Orthorhombic Ti2Al7 from first principles

Ti2Al7 was derived from Ti2Co7 (C2/m; itself a constructed crystal) by replacing Co by Al.

Structure relaxed by r2SCAN in a DFT program. Relaxed separately: PBEsol and the machine-learned potential SevenNet-l3i5.

Computing times, on virtual CPUs of a shared AMD EPYC server
Method | k-points | One run
r2SCAN | 9×9×9 | 76 s on 1 CPU
PBEsol | 9×9×9 | 44 s on 1 CPU
r2SCAN+rVV10 | 9×9×9 | 93 s on 2 CPUs
SevenNet-l3i5 | n/a | under 1 s on 1 CPU
One run is the wall time to compute the 9-atom cell from scratch, at fixed geometry with those k-points, plus any analysis of its bands, orbitals and charges, which differs between methods.

The density of states is a broadened average over interpolated bands, and can be 20% or more from the value at the Fermi level itself.

Orthorhombic, Fmmm (No. 69), with a = 5.036 Å, b = 8.990 Å, c = 12.632 Å
Ti 8i (0, 0, 0.3790)
Al 4a (0, 0, 0), 8e (1/4, 1/4, 0), 16m (0, 0.152, 0.1796)

Property | Method and value
Formation energy (eV/atom) | r2SCAN gives −0.234, PBEsol gives −0.196, SevenNet-l3i5 gives −0.266
Volume per atom (Å³) | r2SCAN gives 15.89, PBEsol gives 15.85, SevenNet-l3i5 gives 16.16
Bulk modulus (GPa) | PBEsol gives 104
Density of states at E_F (states/eV per atom) | r2SCAN gives 0.49, PBEsol gives 0.54
Shear modulus (GPa) | PBEsol gives 55
Debye temperature from elasticity (K) | PBEsol gives 538
Highest phonon at Γ (cm⁻¹) | PBEsol gives 523, SevenNet-l3i5 gives 537

It has no band gap in r2SCAN, and the states at the Fermi level are mainly Ti d and Al p. The force field EAM disagrees on the shear modulus, giving 19 GPa. The hybrid HSE06 in a DFT program has no result, as its electronic state failed the program's own checks.

At 0 K, PBEsol finds no imaginary vibration at the zone centre, though SevenNet-l3i5 finds it unstable against strain.